Relaxed structures: Fm-3m Au(111) on I4/mcm CuAl2(110)

3 cells of Au(111) on 1 of CuAl2(110), with [11-2] along [001]; the film is strained by −2.9% and −4.9% in the plane and +5.1% along its normal. The learned potential PET-MAD placed the film on the substrate, for up to three pairs of terminations. DFT then relaxed up to 6 Å on each side of the interface, with the rest of the substrate held and the rest of the film rigid, and the same atoms of each slab alone.

The interface (Al12Au15Cu6), relaxed in r2SCAN+rVV10:
33
Lattice="4.7912 0 0 2.3956 4.2355 0 0 0 38.4" pbc="T T F"
Al 4.783 0.748 7.657
Al 4.786 3.497 7.655
Al 2.391 2.121 8.906
Cu 1.195 0.005 9.791
Cu 3.589 0.005 9.794
Al 4.786 2.123 10.494
Al 2.392 0.781 11.89
Al 2.393 3.469 11.887
Al 4.791 2.118 13.214
Cu 1.197 0.001 13.988
Cu 3.592 0.002 13.996
Al 2.394 2.12 14.624
Al 4.788 0.759 16.109
Al 4.79 3.484 16.11
Al 2.391 2.126 17.214
Cu 1.194 0.007 18.244
Cu 3.589 0.006 18.23
Al 4.785 2.125 18.608
Au 2.386 2.124 19.787
Au 4.773 0.694 20.765
Au 4.777 3.562 20.767
Au 3.955 2.108 23.127
Au 1.578 0.706 23.16
Au 6.371 3.511 23.155
Au 3.173 0.67 25.648
Au 5.569 2.082 25.648
Au 3.173 3.494 25.648
Au 4.771 0.664 28.156
Au 2.375 2.076 28.156
Au 4.771 3.488 28.156
Au 1.581 0.665 30.728
Au 3.976 2.077 30.728
Au 6.372 3.489 30.728

The strained slab of Fm-3m Au(111) alone (Au15), relaxed in r2SCAN+rVV10:
15
Lattice="4.7912 0 0 2.3956 4.2355 0 0 0 24" pbc="T T F"
Au 4.719 0.746 6.989
Au 2.323 2.158 6.988
Au 4.719 3.57 6.989
Au 1.534 0.721 9.538
Au 3.93 2.132 9.538
Au 6.326 3.544 9.538
Au 3.139 0.693 12.008
Au 5.535 2.104 12.008
Au 3.139 3.516 12.008
Au 4.737 0.686 14.515
Au 2.342 2.098 14.515
Au 4.737 3.51 14.515
Au 1.547 0.688 17.087
Au 3.943 2.099 17.087
Au 6.339 3.511 17.087

The interface (Al12Au15Cu6), relaxed in r2SCAN+rVV10:
33
Lattice="4.7912 0 0 2.3956 4.2355 0 0 0 38.4" pbc="T T F"
Al 4.788 2.121 7.676
Cu 1.197 0.002 8.114
Cu 3.594 0 8.111
Al 2.395 2.119 8.824
Al 4.79 0.754 10.217
Al 4.79 3.489 10.215
Al 2.396 2.118 11.55
Cu 1.198 0 12.302
Cu 3.593 0 12.302
Al 4.791 2.118 13.072
Al 2.405 0.775 14.383
Al 2.404 3.463 14.381
Al 4.813 2.115 15.733
Cu 1.216 0 16.477
Cu 6.007 4.231 16.484
Al 2.422 2.115 17.233
Al 4.794 0.747 18.53
Al 4.805 3.488 18.529
Au 1.609 0.721 20.603
Au 3.974 2.126 20.597
Au 6.4 3.525 20.605
Au 5.615 2.135 23.132
Au 3.214 0.734 23.156
Au 3.217 3.543 23.151
Au 4.844 0.704 25.655
Au 2.449 2.116 25.655
Au 4.844 3.528 25.655
Au 1.651 0.698 28.162
Au 4.046 2.11 28.162
Au 6.442 3.522 28.162
Au 3.252 0.699 30.734
Au 5.648 2.111 30.734
Au 3.252 3.523 30.734
